Relaxed structures from a DFT study of the reaction O-H* + InMe3 → O-InMe2* + CH4 (first ligand exchange) on α-cristobalite SiO2(101) with 4.9 single silanols per nm²

They can include metastable forms and reference structures, such as a clean host or a free molecule. Learned potentials proposed many of the starting structures, and made any amorphous part.

A slab (C3H25InO64Si32), relaxed in r2SCAN+rVV10 with the first 40 atoms held:
125
Lattice="12.8567 0 0 -2.0524 12.6918 0 0 0 25" pbc="T T F"
H 7.08 2.814 6
H 3.353 5.987 6
H -0.375 9.16 6
H 8.755 12.333 6
H 1.73 0.184 6.474
H 10.859 3.357 6.474
H 7.132 6.53 6.474
H 3.405 9.703 6.474
O 5.86 1.102 7.332
O 2.133 4.275 7.332
O 11.262 7.448 7.332
O 7.535 10.621 7.332
Si 6.589 2.542 7.355
Si 2.862 5.715 7.355
Si -0.866 8.888 7.355
Si 8.264 12.061 7.355
Si 2.254 0.295 7.843
O 9.267 0.518 7.774
Si 11.383 3.467 7.843
O 5.539 3.691 7.774
Si 7.656 6.64 7.843
O 1.812 6.864 7.774
Si 3.929 9.813 7.843
O 10.941 10.037 7.774
O 0 2.816 7.898
O 9.129 5.989 7.898
O 5.402 9.162 7.898
O 1.675 12.335 7.898
Si 5.232 0.017 8.345
O 2.383 1.84 8.29
Si 1.505 3.19 8.345
O 11.512 5.013 8.29
Si 10.634 6.363 8.345
O 7.785 8.186 8.29
Si 6.907 9.536 8.345
O 4.058 11.358 8.29
O 7.806 2.577 8.414
O 4.078 5.75 8.414
O 0.351 8.923 8.414
O 9.481 12.096 8.414
Si 9.108 1.721 8.848
Si 10.776 11.236 8.849
O 10.407 2.679 8.862
Si 5.377 4.889 8.85
O 6.676 5.85 8.864
Si 1.652 8.068 8.85
O 2.955 9.022 8.864
O -0.775 12.188 8.864
O 5.271 0.648 9.829
O 1.515 3.83 9.827
O 10.662 7.008 9.824
O 6.905 10.168 9.83
O 8.942 1.139 10.343
O 5.189 4.281 10.335
O 10.537 10.646 10.332
O 1.48 7.508 10.356
O 9.169 5.374 11.227
O 1.719 11.724 11.246
Si 4.597 0.423 11.274
O 0.1 2.183 11.292
Si 0.876 3.603 11.29
Si 9.982 6.772 11.263
O 5.482 8.568 11.349
Si 6.269 9.984 11.298
O 3.598 1.651 11.586
O -0.125 4.822 11.64
O 8.978 7.992 11.598
O 5.275 11.205 11.635
Si 11.072 10.845 11.846
Si 9.443 1.384 11.864
Si 5.683 4.498 11.862
Si 1.945 7.743 11.889
O -0.319 10.193 11.993
O 10.896 0.742 12.129
O 7.156 3.893 12.107
O 9.576 2.957 12.199
O 5.797 6.078 12.178
O 3.407 7.106 12.157
O -1.636 12.41 12.206
O 2.074 9.305 12.274
Si 1.189 10.658 12.345
O 5.743 0.426 12.416
Si 12.448 1.096 12.39
O 2.055 3.629 12.399
Si 8.696 4.3 12.35
O 11.129 6.761 12.404
Si 4.963 7.437 12.379
O 7.458 10.01 12.394
Si 8.756 9.113 12.747
O 8.368 0.662 12.827
Si 3.366 2.75 12.755
O 4.643 3.743 12.841
Si -0.372 5.96 12.77
O 0.879 6.983 12.834
O 10.049 10.078 12.845
Si 5.058 12.338 12.781
O 8.902 4.956 13.827
O 1.308 11.391 13.789
O -0.197 1.687 13.886
O 5.187 7.954 13.924
H 0.714 1.729 14.205
O 3.028 1.998 14.156
H 9.781 4.856 14.214
O -0.68 5.31 14.226
H 6.109 8.088 14.201
O 8.355 8.4 14.157
O 4.843 11.682 14.246
H 3.39 1.112 14.279
H 2.627 5.56 14.348
H 8.791 7.574 14.39
H 1.627 10.849 14.529
H 0.022 4.812 14.655
H 5.622 11.502 14.775
H 3.161 9.915 15.111
H 1.666 8.907 15.164
C 2.96 5.529 15.386
H 3.64 4.687 15.517
C 2.576 9.198 15.692
In 3.858 7.439 15.929
H 2.087 5.37 16.026
H 2.314 9.642 16.654
H 6.376 6.784 16.825
H 6.193 8.547 16.891
C 5.692 7.595 17.082
H 5.491 7.536 18.153

A slab (C3H25InO64Si32), relaxed in r2SCAN+rVV10 with the first 40 atoms held:
125
Lattice="12.8567 0 0 -2.0524 12.6918 0 0 0 25" pbc="T T F"
H 7.08 2.814 6
H 3.353 5.987 6
H -0.375 9.16 6
H 8.755 12.333 6
H 1.73 0.184 6.474
H 10.859 3.357 6.474
H 7.132 6.53 6.474
H 3.405 9.703 6.474
O 5.86 1.102 7.332
O 2.133 4.275 7.332
O 11.262 7.448 7.332
O 7.535 10.621 7.332
Si 6.589 2.542 7.355
Si 2.862 5.715 7.355
Si -0.866 8.888 7.355
Si 8.264 12.061 7.355
Si 2.254 0.295 7.843
O 9.267 0.518 7.774
Si 11.383 3.467 7.843
O 5.539 3.691 7.774
Si 7.656 6.64 7.843
O 1.812 6.864 7.774
Si 3.929 9.813 7.843
O 10.941 10.037 7.774
O 0 2.816 7.898
O 9.129 5.989 7.898
O 5.402 9.162 7.898
O 1.675 12.335 7.898
Si 5.232 0.017 8.345
O 2.383 1.84 8.29
Si 1.505 3.19 8.345
O 11.512 5.013 8.29
Si 10.634 6.363 8.345
O 7.785 8.186 8.29
Si 6.907 9.536 8.345
O 4.058 11.358 8.29
O 7.806 2.577 8.414
O 4.078 5.75 8.414
O 0.351 8.923 8.414
O 9.481 12.096 8.414
Si 5.379 4.891 8.844
Si 9.106 1.719 8.851
O 10.408 2.676 8.863
O 6.678 5.851 8.865
Si 1.651 8.065 8.857
O 2.954 9.02 8.864
Si 10.777 11.238 8.852
O -0.774 12.19 8.865
O 5.239 0.653 9.831
O 1.534 3.83 9.823
O 10.664 7.012 9.821
O 6.903 10.178 9.823
O 8.922 1.142 10.346
O 5.198 4.277 10.326
O 10.554 10.673 10.349
O 1.481 7.501 10.365
O 0.139 2.122 11.242
O 9.238 5.331 11.229
Si 4.614 0.385 11.291
Si 0.892 3.557 11.272
Si 10.012 6.752 11.27
O 5.5 8.538 11.315
Si 6.275 9.963 11.291
O 1.783 11.656 11.267
O -0.144 4.742 11.628
O 8.989 7.947 11.626
O 5.262 11.161 11.648
O 3.561 1.557 11.673
Si 5.715 4.492 11.843
Si 9.434 1.349 11.869
Si 1.953 7.681 11.906
Si 11.082 10.834 11.871
O -0.303 10.197 12.015
O 10.904 0.714 12.074
O 7.187 3.884 12.079
O 3.432 7.071 12.145
O 9.583 2.915 12.237
O 5.823 6.065 12.181
O 2.057 9.234 12.332
O -1.631 12.392 12.293
O 5.78 0.422 12.403
Si 12.443 1.082 12.363
O 2.068 3.59 12.382
Si 8.726 4.277 12.355
O 11.184 6.761 12.385
Si 4.984 7.424 12.366
O 7.477 9.985 12.366
Si 1.217 10.611 12.373
O 8.39 0.598 12.839
Si 3.394 2.74 12.763
O 4.676 3.717 12.806
Si -0.368 5.883 12.759
O 0.917 6.861 12.84
Si 8.76 9.088 12.755
O 10.061 10.044 12.848
Si 5.067 12.292 12.806
O -0.232 1.775 13.83
O 8.908 4.95 13.825
O 5.217 7.974 13.895
O 1.416 11.228 13.861
H 1.207 12.151 14.036
H 6.135 8.186 14.14
H 0.626 1.644 14.247
O 3.15 2.012 14.205
H 9.798 4.905 14.199
O -0.726 5.183 14.184
O 8.334 8.404 14.169
O 4.933 11.649 14.278
H -0.341 4.318 14.361
H 8.738 7.573 14.435
H 2.838 5.308 14.524
H 4.12 11.188 14.507
H 3.267 2.588 14.971
H 2.528 9.159 15.246
H 4.21 4.526 15.361
C 3.394 5.245 15.461
In 4.259 7.186 16.024
H 6.867 6.357 16.22
C 3.006 8.946 16.204
H 2.712 4.923 16.252
H 3.61 9.806 16.499
H 6.79 8.059 16.729
C 6.292 7.089 16.794
H 2.217 8.815 16.945
H 6.305 6.775 17.839

A slab (C3H25InO64Si32), relaxed in r2SCAN+rVV10 with the first 40 atoms held:
125
Lattice="12.8567 0 0 -2.0524 12.6918 0 0 0 25" pbc="T T F"
H 7.08 2.814 6
H 3.353 5.987 6
H -0.375 9.16 6
H 8.755 12.333 6
H 1.73 0.184 6.474
H 10.859 3.357 6.474
H 7.132 6.53 6.474
H 3.405 9.703 6.474
O 5.86 1.102 7.332
O 2.133 4.275 7.332
O 11.262 7.448 7.332
O 7.535 10.621 7.332
Si 6.589 2.542 7.355
Si 2.862 5.715 7.355
Si -0.866 8.888 7.355
Si 8.264 12.061 7.355
Si 2.254 0.295 7.843
O 9.267 0.518 7.774
Si 11.383 3.467 7.843
O 5.539 3.691 7.774
Si 7.656 6.64 7.843
O 1.812 6.864 7.774
Si 3.929 9.813 7.843
O 10.941 10.037 7.774
O 0 2.816 7.898
O 9.129 5.989 7.898
O 5.402 9.162 7.898
O 1.675 12.335 7.898
Si 5.232 0.017 8.345
O 2.383 1.84 8.29
Si 1.505 3.19 8.345
O 11.512 5.013 8.29
Si 10.634 6.363 8.345
O 7.785 8.186 8.29
Si 6.907 9.536 8.345
O 4.058 11.358 8.29
O 7.806 2.577 8.414
O 4.078 5.75 8.414
O 0.351 8.923 8.414
O 9.481 12.096 8.414
Si 9.109 1.721 8.849
Si 5.379 4.891 8.843
Si 10.775 11.236 8.85
O 10.408 2.679 8.862
O 6.677 5.852 8.864
Si 1.652 8.064 8.855
O 2.954 9.021 8.864
O -0.775 12.188 8.866
O 5.211 0.637 9.844
O 1.534 3.847 9.814
O 10.676 7.023 9.815
O 6.918 10.168 9.829
O 8.947 1.148 10.349
O 5.209 4.274 10.324
O 10.525 10.657 10.335
O 1.491 7.478 10.355
O 9.231 5.355 11.209
Si 4.604 0.408 11.329
O 0.175 2.137 11.255
Si 0.907 3.581 11.27
Si 10.014 6.77 11.257
O 5.468 8.582 11.337
Si 6.281 9.985 11.294
O 1.758 11.691 11.334
O -0.149 4.755 11.619
O 8.988 7.966 11.606
O 5.305 11.215 11.631
O 3.591 1.61 11.721
Si 5.731 4.517 11.835
Si 11.086 10.82 11.845
Si 9.473 1.381 11.863
Si 1.958 7.679 11.894
O -0.31 10.155 11.942
O 10.938 0.749 12.094
O 7.199 3.903 12.086
O 5.855 6.1 12.129
O 9.61 2.951 12.216
O 3.434 7.065 12.16
O -1.613 12.378 12.244
Si 8.738 4.301 12.342
O 2.068 9.237 12.288
O 5.805 0.447 12.408
Si 12.492 1.08 12.366
O 2.091 3.658 12.364
O 11.175 6.771 12.384
Si 4.985 7.432 12.361
O 7.47 9.988 12.391
Si 1.187 10.593 12.382
Si -0.37 5.896 12.748
Si 8.767 9.093 12.748
O 8.426 0.644 12.843
Si 3.404 2.806 12.795
O 4.688 3.79 12.823
O 0.913 6.876 12.836
O 10.064 10.051 12.845
Si 5.098 12.339 12.788
O -0.145 1.734 13.843
O 8.94 4.979 13.811
O 5.237 7.934 13.909
O 1.229 11.239 13.856
H 0.732 1.605 14.227
H 9.838 4.936 14.166
O -0.73 5.197 14.176
H 6.165 8.092 14.154
O 8.358 8.38 14.158
O 4.88 11.666 14.244
O 3.131 2.18 14.267
H -0.318 4.349 14.369
H 8.774 7.541 14.381
H 2.839 5.313 14.591
H 1.576 10.704 14.583
H 5.659 11.481 14.772
H 3.262 2.803 14.993
H 1.747 8.667 15.117
H 3.138 9.807 15.201
H 4.316 4.714 15.401
C 3.428 5.338 15.511
C 2.595 9.008 15.713
In 4.036 7.391 15.961
H 2.816 4.961 16.334
H 2.235 9.378 16.674
H 6.63 6.998 16.79
H 6.27 8.732 16.872
C 5.874 7.734 17.07
H 5.708 7.65 18.145

A slab (C3H25InO64Si32), relaxed in r2SCAN+rVV10 with the first 40 atoms held:
125
Lattice="12.8567 0 0 -2.0524 12.6918 0 0 0 25" pbc="T T F"
H 7.08 2.814 6
H 3.353 5.987 6
H -0.375 9.16 6
H 8.755 12.333 6
H 1.73 0.184 6.474
H 10.859 3.357 6.474
H 7.132 6.53 6.474
H 3.405 9.703 6.474
O 5.86 1.102 7.332
O 2.133 4.275 7.332
O 11.262 7.448 7.332
O 7.535 10.621 7.332
Si 6.589 2.542 7.355
Si 2.862 5.715 7.355
Si -0.866 8.888 7.355
Si 8.264 12.061 7.355
Si 2.254 0.294 7.843
O 9.266 0.518 7.774
Si 11.383 3.467 7.843
O 5.539 3.691 7.774
Si 7.656 6.64 7.843
O 1.812 6.864 7.774
Si 3.929 9.813 7.843
O 10.942 10.037 7.774
O 0 2.816 7.898
O 9.129 5.989 7.898
O 5.402 9.162 7.898
O 1.675 12.335 7.898
Si 5.232 0.017 8.345
O 2.383 1.84 8.29
Si 1.505 3.19 8.345
O 11.512 5.013 8.29
Si 10.634 6.363 8.345
O 7.785 8.186 8.29
Si 6.907 9.536 8.345
O 4.058 11.358 8.29
O 7.806 2.577 8.414
O 4.078 5.75 8.414
O 0.351 8.923 8.414
O 9.48 12.096 8.414
Si 9.101 1.717 8.849
Si 5.381 4.894 8.848
Si 10.782 11.242 8.85
O 10.407 2.669 8.865
O 6.679 5.852 8.862
Si 1.65 8.062 8.851
O 2.949 9.022 8.865
O -0.772 12.195 8.864
O 5.229 0.649 9.831
O 1.547 3.822 9.828
O 10.643 7.004 9.828
O 6.934 10.18 9.825
O 8.864 1.125 10.332
O 5.215 4.313 10.344
O 1.46 7.455 10.336
O 10.608 10.684 10.355
O 0.044 2.208 11.243
O 5.439 8.547 11.228
Si 4.595 0.465 11.298
Si 0.872 3.598 11.272
O 9.229 5.359 11.295
Si 10.006 6.778 11.292
Si 6.254 9.943 11.264
O 1.757 11.739 11.35
O 3.599 1.683 11.636
O -0.126 4.828 11.581
O 9.007 7.999 11.641
O 5.252 11.165 11.6
Si 9.398 1.327 11.846
Si 5.716 4.557 11.865
Si 1.953 7.67 11.864
Si 11.075 10.92 11.887
O 10.865 0.676 11.994
O 7.169 3.916 12.131
O 3.427 7.064 12.106
O 9.546 2.892 12.203
O 5.847 6.13 12.201
O 2.068 9.25 12.181
O -0.321 10.28 12.154
Si 12.373 1.142 12.343
O -1.65 12.483 12.271
O 5.785 0.492 12.393
O 2.017 3.598 12.415
Si 8.722 4.27 12.393
O 11.186 6.803 12.399
Si 4.966 7.473 12.351
O 7.399 9.929 12.406
Si 1.235 10.609 12.378
Si 5.03 12.287 12.747
O 8.376 0.559 12.845
Si 3.383 2.818 12.782
O 4.642 3.833 12.828
Si -0.361 5.922 12.754
O 0.915 6.916 12.845
Si 8.76 9.137 12.771
O 10.007 10.165 12.832
O 12.493 1.879 13.785
O 5.168 8.128 13.829
O 8.934 4.855 13.889
O 1.452 11.124 13.926
O 3.173 2.163 14.248
H 9.846 4.918 14.202
O -0.7 5.16 14.151
H 6.041 8.02 14.224
O 8.466 8.492 14.232
H 2.372 11.262 14.206
O 4.628 11.576 14.159
H -0.355 4.265 14.257
H -1.141 8.748 14.349
H 5.067 10.753 14.397
H -0.048 1.337 14.528
H 9.194 8.052 14.682
H 3.952 2.022 14.79
H 1.487 0.419 15.15
H 10.806 12.088 15.133
C -0.809 8.712 15.387
H -0.145 7.858 15.521
C -1.159 12.374 15.695
In 0.118 10.612 15.926
H 11.172 8.574 16.03
H 0.595 0.1 16.658
H 2.635 9.924 16.791
H 2.467 11.687 16.893
C 1.961 10.736 17.07
H 1.769 10.657 18.141

A slab (C2H21InO64Si32), relaxed in r2SCAN+rVV10 with the first 40 atoms held:
120
Lattice="12.8567 0 0 -2.0524 12.6918 0 0 0 25" pbc="T T F"
H 7.08 2.814 6
H 3.353 5.987 6
H -0.375 9.16 6
H 8.755 12.333 6
H 1.73 0.184 6.474
H 10.859 3.357 6.474
H 7.132 6.53 6.474
H 3.405 9.703 6.474
O 5.86 1.102 7.332
O 2.133 4.275 7.332
O 11.262 7.448 7.332
O 7.535 10.621 7.332
Si 6.589 2.542 7.355
Si 2.862 5.715 7.355
Si -0.866 8.888 7.355
Si 8.264 12.061 7.355
Si 2.254 0.295 7.843
O 9.267 0.518 7.774
Si 11.383 3.467 7.843
O 5.539 3.691 7.774
Si 7.656 6.64 7.843
O 1.812 6.864 7.774
Si 3.929 9.813 7.843
O 10.941 10.037 7.774
O 0 2.816 7.898
O 9.129 5.989 7.898
O 5.402 9.162 7.898
O 1.675 12.335 7.898
Si 5.232 0.017 8.345
O 2.383 1.84 8.29
Si 1.505 3.19 8.345
O 11.512 5.013 8.29
Si 10.634 6.363 8.345
O 7.785 8.186 8.29
Si 6.907 9.536 8.345
O 4.058 11.358 8.29
O 7.806 2.577 8.414
O 4.078 5.75 8.414
O 0.351 8.923 8.414
O 9.481 12.096 8.414
Si 9.105 1.72 8.853
O 10.407 2.675 8.865
Si 5.376 4.892 8.858
O 6.681 5.845 8.865
Si 1.651 8.069 8.861
O 2.958 9.017 8.861
Si 10.778 11.238 8.853
O -0.776 12.193 8.863
O 5.276 0.642 9.829
O 1.516 3.83 9.823
O 10.645 6.994 9.829
O 6.95 10.176 9.819
O 10.552 10.669 10.347
O 8.91 1.153 10.357
O 5.175 4.34 10.367
O 1.46 7.551 10.381
Si 4.555 0.385 11.246
O 0.025 2.186 11.236
O 9.167 5.34 11.246
O 5.468 8.491 11.199
Si 6.248 9.912 11.235
O 1.701 11.678 11.197
Si 0.833 3.593 11.26
Si 9.96 6.755 11.264
O 3.566 1.628 11.534
O 5.214 11.118 11.534
O -0.164 4.819 11.59
O 8.943 7.969 11.588
Si 9.356 1.359 11.9
Si 5.606 4.533 11.919
Si 1.888 7.784 11.932
Si 11.03 10.878 11.882
O -0.363 10.263 12.107
O 10.828 0.771 12.175
O 7.087 3.953 12.18
O 3.365 7.184 12.199
O 9.439 2.92 12.297
O 5.695 6.097 12.324
O -1.718 12.447 12.256
O 5.707 0.383 12.4
Si 12.382 1.143 12.382
O 1.991 3.589 12.387
Si 8.638 4.318 12.396
O 11.11 6.775 12.401
Si 4.924 7.511 12.381
O 1.987 9.332 12.367
O 7.38 9.949 12.388
Si 1.158 10.738 12.432
Si 3.303 2.697 12.722
Si -0.408 5.93 12.746
Si 8.711 9.09 12.736
Si 4.991 12.225 12.688
O 8.299 0.536 12.822
O 4.563 3.711 12.848
O 0.839 6.952 12.848
O 9.969 10.096 12.831
O -0.22 1.832 13.839
O 8.884 5.018 13.85
O 5.223 8.278 13.8
O 1.355 11.547 13.788
H 3.149 0.922 14.06
O 2.947 1.875 14.08
H 6.137 8.203 14.117
O 8.347 8.355 14.147
H 5.018 10.449 14.058
O 4.725 11.377 14.09
H 0.695 1.789 14.154
H 9.793 4.979 14.178
O -0.744 5.183 14.156
H -0.397 4.292 14.278
H 8.703 7.47 14.291
H 2.312 8.656 15.08
In 2.697 11.312 15.402
H 5.419 1.239 15.466
C 2.746 9.231 15.897
H 3.768 8.894 16.06
C 4.988 0.581 16.221
H 4.028 0.995 16.527
H 2.169 9.055 16.804
H 5.651 0.545 17.084

A slab (C2H21InO64Si32), relaxed in r2SCAN+rVV10 with the first 40 atoms held:
120
Lattice="12.8567 0 0 -2.0524 12.6918 0 0 0 25" pbc="T T F"
H 7.08 2.814 6
H 3.353 5.987 6
H -0.375 9.16 6
H 8.755 12.333 6
H 1.73 0.184 6.474
H 10.859 3.357 6.474
H 7.132 6.53 6.474
H 3.405 9.703 6.474
O 5.86 1.102 7.332
O 2.133 4.275 7.332
O 11.262 7.448 7.332
O 7.535 10.621 7.332
Si 6.589 2.542 7.355
Si 2.862 5.715 7.355
Si -0.866 8.888 7.355
Si 8.264 12.061 7.355
Si 2.254 0.295 7.843
O 9.267 0.518 7.774
Si 11.383 3.467 7.843
O 5.539 3.691 7.774
Si 7.656 6.64 7.843
O 1.812 6.864 7.774
Si 3.929 9.813 7.843
O 10.941 10.037 7.774
O 0 2.816 7.898
O 9.129 5.989 7.898
O 5.402 9.162 7.898
O 1.675 12.335 7.898
Si 5.232 0.017 8.345
O 2.383 1.84 8.29
Si 1.505 3.19 8.345
O 11.512 5.013 8.29
Si 10.634 6.363 8.345
O 7.785 8.186 8.29
Si 6.907 9.536 8.345
O 4.058 11.358 8.29
O 7.806 2.577 8.414
O 4.078 5.75 8.414
O 0.351 8.923 8.414
O 9.481 12.096 8.414
Si 9.105 1.719 8.853
O 10.407 2.675 8.865
Si 5.376 4.892 8.858
O 6.681 5.845 8.865
Si 1.651 8.07 8.861
O 2.958 9.017 8.861
Si 10.778 11.238 8.853
O -0.776 12.192 8.863
O 5.281 0.643 9.827
O 1.515 3.827 9.825
O 10.644 6.993 9.829
O 6.948 10.178 9.819
O 10.551 10.669 10.347
O 8.907 1.152 10.357
O 5.174 4.338 10.366
O 1.464 7.556 10.384
Si 4.553 0.389 11.241
O 0.013 2.193 11.24
O 9.166 5.34 11.248
O 5.467 8.493 11.199
Si 6.245 9.915 11.234
O 1.695 11.684 11.188
Si 0.83 3.594 11.262
Si 9.959 6.756 11.264
O 3.564 1.634 11.52
O 5.211 11.12 11.534
O -0.159 4.827 11.591
O 8.942 7.97 11.586
Si 9.349 1.356 11.902
Si 5.603 4.532 11.918
Si 1.888 7.794 11.935
Si 11.027 10.881 11.882
O -0.366 10.269 12.109
O 10.821 0.768 12.177
O 7.084 3.954 12.181
O 3.364 7.195 12.209
O 9.434 2.918 12.298
O 5.691 6.096 12.319
O -1.722 12.451 12.253
O 5.701 0.385 12.398
Si 12.374 1.144 12.383
O 1.987 3.581 12.392
Si 8.635 4.317 12.398
O 11.108 6.777 12.402
Si 4.926 7.513 12.382
O 1.986 9.344 12.367
O 7.379 9.952 12.387
Si 1.155 10.748 12.427
Si 3.303 2.692 12.717
Si -0.408 5.937 12.748
Si 8.709 9.092 12.734
Si 4.982 12.224 12.69
O 8.291 0.535 12.824
O 4.558 3.712 12.846
O 9.967 10.098 12.831
O 0.836 6.964 12.85
O -0.23 1.828 13.842
O 5.24 8.275 13.801
O 1.352 11.568 13.779
O 8.882 5.017 13.851
H 3.137 0.892 14.019
O 2.962 1.852 14.068
H 6.158 8.203 14.107
O 8.344 8.356 14.144
H 5.02 10.451 14.059
O 4.709 11.373 14.089
H 0.682 1.779 14.163
H 9.791 4.979 14.179
O -0.741 5.192 14.158
H -0.389 4.304 14.284
H 8.703 7.474 14.291
H 1.967 8.664 15.108
In 2.664 11.258 15.407
H 3.625 8.724 15.725
C 2.631 9.156 15.818
H 4.386 1.224 15.974
H 6.069 0.733 16.245
C 5.026 0.446 16.382
H 2.262 8.984 16.829
H 4.833 0.346 17.45

A slab (C2H21InO64Si32), relaxed in r2SCAN+rVV10 with the first 40 atoms held:
120
Lattice="12.8567 0 0 -2.0524 12.6918 0 0 0 25" pbc="T T F"
H 7.08 2.814 6
H 3.353 5.987 6
H -0.375 9.16 6
H 8.755 12.333 6
H 1.73 0.184 6.474
H 10.859 3.357 6.474
H 7.132 6.53 6.474
H 3.405 9.703 6.474
O 5.86 1.102 7.332
O 2.133 4.275 7.332
O 11.262 7.448 7.332
O 7.535 10.621 7.332
Si 6.589 2.542 7.355
Si 2.862 5.715 7.355
Si -0.866 8.888 7.355
Si 8.264 12.061 7.355
Si 2.254 0.295 7.843
O 9.267 0.518 7.774
Si 11.383 3.467 7.843
O 5.539 3.691 7.774
Si 7.656 6.64 7.843
O 1.812 6.864 7.774
Si 3.929 9.813 7.843
O 10.941 10.037 7.774
O 0 2.816 7.898
O 9.129 5.989 7.898
O 5.402 9.162 7.898
O 1.675 12.335 7.898
Si 5.232 0.017 8.345
O 2.383 1.84 8.29
Si 1.505 3.19 8.345
O 11.512 5.013 8.29
Si 10.634 6.363 8.345
O 7.785 8.186 8.29
Si 6.907 9.536 8.345
O 4.058 11.358 8.29
O 7.806 2.577 8.414
O 4.078 5.75 8.414
O 0.351 8.923 8.414
O 9.481 12.096 8.414
Si 5.378 4.891 8.849
Si 9.102 1.717 8.863
O 10.406 2.673 8.863
O 6.679 5.849 8.865
Si 1.655 8.066 8.855
O 2.953 9.023 8.862
Si 10.781 11.239 8.856
O -0.776 12.196 8.863
O 5.238 0.7 9.797
O 1.506 3.829 9.827
O 10.663 7.001 9.823
O 6.907 10.181 9.822
O 5.18 4.312 10.344
O 8.9 1.163 10.368
O 1.507 7.498 10.366
O 10.602 10.674 10.362
Si 4.544 0.486 11.23
O 9.144 5.382 11.24
Si 9.949 6.789 11.245
O 1.689 11.765 11.202
O -0.021 2.231 11.258
Si 0.804 3.626 11.261
O 5.383 8.613 11.279
Si 6.203 10.021 11.26
O 3.519 1.702 11.531
O 8.944 8.025 11.515
O -0.181 4.871 11.567
O 5.22 11.252 11.557
Si 9.311 1.379 11.926
Si 5.612 4.559 11.883
Si 1.9 7.774 11.915
Si 11.029 10.919 11.908
O 10.789 0.792 12.201
O 7.081 3.981 12.187
O 5.719 6.143 12.197
O 2.002 9.348 12.234
O -0.349 10.362 12.221
O 5.698 0.536 12.346
O 9.438 2.957 12.277
O 3.365 7.202 12.307
O -1.754 12.491 12.262
Si 12.335 1.181 12.399
O 1.95 3.639 12.405
Si 8.634 4.346 12.389
O 11.085 6.817 12.398
Si 4.933 7.53 12.39
O 7.377 9.993 12.38
Si 1.208 10.748 12.378
Si 3.287 2.778 12.721
Si -0.431 5.971 12.733
Si 8.698 9.116 12.688
O 4.538 3.804 12.827
O 0.817 6.997 12.835
O 9.969 10.105 12.832
Si 4.914 12.298 12.787
O 8.257 0.608 12.875
O 8.885 5.058 13.839
O 1.533 11.456 13.808
O -0.258 1.861 13.859
O 5.372 8.136 13.873
H 6.34 8.088 14.021
H 2.489 11.49 14.021
O 2.968 2.007 14.118
O -0.762 5.223 14.142
O 8.312 8.3 14.056
O 4.474 11.526 14.098
H 3.324 1.116 14.226
H 0.654 1.813 14.178
H 9.788 4.995 14.179
H 8.71 7.428 14.178
H -0.386 4.347 14.284
H 2.477 8.623 14.988
In 4.802 9.92 15.417
H 7.361 10.736 15.373
C 2.852 9.163 15.858
H 2.164 9.977 16.08
C 6.777 10.257 16.158
H 7.269 9.335 16.46
H 2.887 8.48 16.705
H 6.722 10.929 17.014

A slab (C2H21InO64Si32), relaxed in r2SCAN+rVV10 with the first 40 atoms held:
120
Lattice="12.8567 0 0 -2.0524 12.6918 0 0 0 25" pbc="T T F"
H 7.08 2.814 6
H 3.353 5.987 6
H -0.375 9.16 6
H 8.755 12.333 6
H 1.73 0.184 6.474
H 10.859 3.357 6.474
H 7.132 6.53 6.474
H 3.405 9.703 6.474
O 5.86 1.102 7.332
O 2.133 4.275 7.332
O 11.262 7.448 7.332
O 7.535 10.621 7.332
Si 6.589 2.542 7.355
Si 2.862 5.715 7.355
Si -0.866 8.888 7.355
Si 8.264 12.061 7.355
Si 2.254 0.294 7.843
O 9.266 0.518 7.774
Si 11.383 3.467 7.843
O 5.539 3.691 7.774
Si 7.656 6.64 7.843
O 1.812 6.864 7.774
Si 3.929 9.813 7.843
O 10.942 10.037 7.774
O 0 2.816 7.898
O 9.129 5.989 7.898
O 5.402 9.162 7.898
O 1.675 12.335 7.898
Si 5.232 0.017 8.345
O 2.383 1.84 8.29
Si 1.505 3.19 8.345
O 11.512 5.013 8.29
Si 10.634 6.363 8.345
O 7.785 8.186 8.29
Si 6.907 9.536 8.345
O 4.058 11.358 8.29
O 7.806 2.577 8.414
O 4.078 5.75 8.414
O 0.351 8.923 8.414
O 9.48 12.096 8.414
Si 9.105 1.718 8.854
O 10.406 2.675 8.865
Si 5.376 4.891 8.859
O 6.68 5.846 8.865
Si 1.652 8.071 8.863
O 2.959 9.017 8.861
Si 10.777 11.237 8.851
O -0.777 12.192 8.863
O 5.283 0.648 9.825
O 1.511 3.83 9.825
O 10.641 6.995 9.829
O 6.946 10.179 9.819
O 10.547 10.66 10.34
O 8.914 1.143 10.354
O 5.176 4.332 10.365
O 1.468 7.564 10.389
Si 4.554 0.391 11.238
O 0.008 2.205 11.249
O 5.472 8.496 11.205
Si 6.247 9.919 11.237
O 1.702 11.683 11.177
Si 0.829 3.603 11.264
O 9.158 5.352 11.256
Si 9.955 6.765 11.266
O 3.561 1.632 11.518
O 5.212 11.123 11.539
O -0.153 4.841 11.596
O 8.943 7.983 11.59
Si 9.358 1.357 11.897
Si 5.606 4.524 11.917
Si 1.893 7.804 11.94
Si 11.032 10.882 11.871
O -0.362 10.265 12.092
O 10.827 0.766 12.186
O 7.088 3.949 12.185
O 3.367 7.201 12.214
O -1.711 12.454 12.224
O 9.444 2.922 12.278
O 5.689 6.09 12.313
O 5.702 0.389 12.396
Si 12.382 1.142 12.384
O 1.992 3.591 12.389
Si 8.639 4.315 12.398
O 11.107 6.788 12.401
Si 4.932 7.509 12.384
O 1.993 9.354 12.374
O 7.382 9.962 12.389
Si 1.154 10.754 12.418
Si 3.3 2.691 12.716
Si -0.407 5.953 12.749
Si 8.713 9.106 12.737
Si 4.986 12.233 12.689
O 8.294 0.544 12.82
O 4.562 3.703 12.845
O 9.973 10.109 12.83
O 0.838 6.977 12.853
O 5.248 8.259 13.807
O 1.337 11.588 13.763
O -0.207 1.8 13.85
O 8.893 4.996 13.858
H 3.131 0.897 14.025
H 0.715 1.766 14.147
O 2.945 1.855 14.065
H 6.165 8.185 14.116
H 5.04 10.478 14.082
O 4.714 11.394 14.095
H 9.806 4.962 14.176
O -0.754 5.218 14.162
O 8.345 8.38 14.151
H -0.339 4.368 14.341
H 8.749 7.525 14.335
H 3.347 8.702 15.225
H 5.411 1.23 15.432
In 2.659 11.319 15.391
H 1.606 8.858 15.515
C 2.59 9.224 15.808
C 5.003 0.58 16.206
H 4.06 1.006 16.547
H 2.75 9.016 16.865
H 5.7 0.539 17.042
